Relaxed structures from a DFT study of a 4-layer stack of BN in Ab Ca Ab Ba stacking; sites lettered from the bottom, anions in capitals

They can include metastable forms, forms that only their symmetry keeps from distorting, and reference structures, such as a clean host or a free molecule. Many lattices were held, and may come from another functional.

A free-standing sheet (4 B and 4 N atoms), relaxed in r2SCAN+rVV10:
8
Lattice="2.1632 -1.2489 0 2.1632 1.2489 0 0 0 24" pbc="T T F"
N 0 0 7.088
B 1.442 0 7.09
B 0 0 10.364
N 2.884 0 10.364
N 0 0 13.629
B 1.442 0 13.629
B 0 0 16.917
N 1.442 0 16.919

A free-standing sheet (4 B and 4 N atoms), relaxed in rev-vdW-DF2:
8
Lattice="2.1726 -1.2544 0 2.1726 1.2544 0 0 0 24" pbc="T T F"
N 0 0 7.095
B 1.448 0 7.096
B 0 0 10.365
N 2.897 0 10.365
N 0 0 13.625
B 1.448 0 13.626
B 0 0 16.914
N 1.448 0 16.915

A free-standing sheet (4 B and 4 N atoms), relaxed in optB86b-vdW:
8
Lattice="2.1739 -1.2551 0 2.1739 1.2551 0 0 0 24" pbc="T T F"
N 0 0 7.115
B 1.449 0 7.116
B 0 0 10.371
N 2.899 0 10.371
N 0 0 13.619
B 1.449 0 13.62
B 0 0 16.894
N 1.449 0 16.895

A free-standing sheet (4 B and 4 N atoms), relaxed in LDA:
8
Lattice="2.156 -1.2447 0 2.156 1.2447 0 0 0 24" pbc="T T F"
N 0 0 7.153
B 1.437 0 7.154
B 0 0 10.378
N 2.875 0 10.378
N 0 0 13.608
B 1.437 0 13.608
B 0 0 16.86
N 1.437 0 16.862
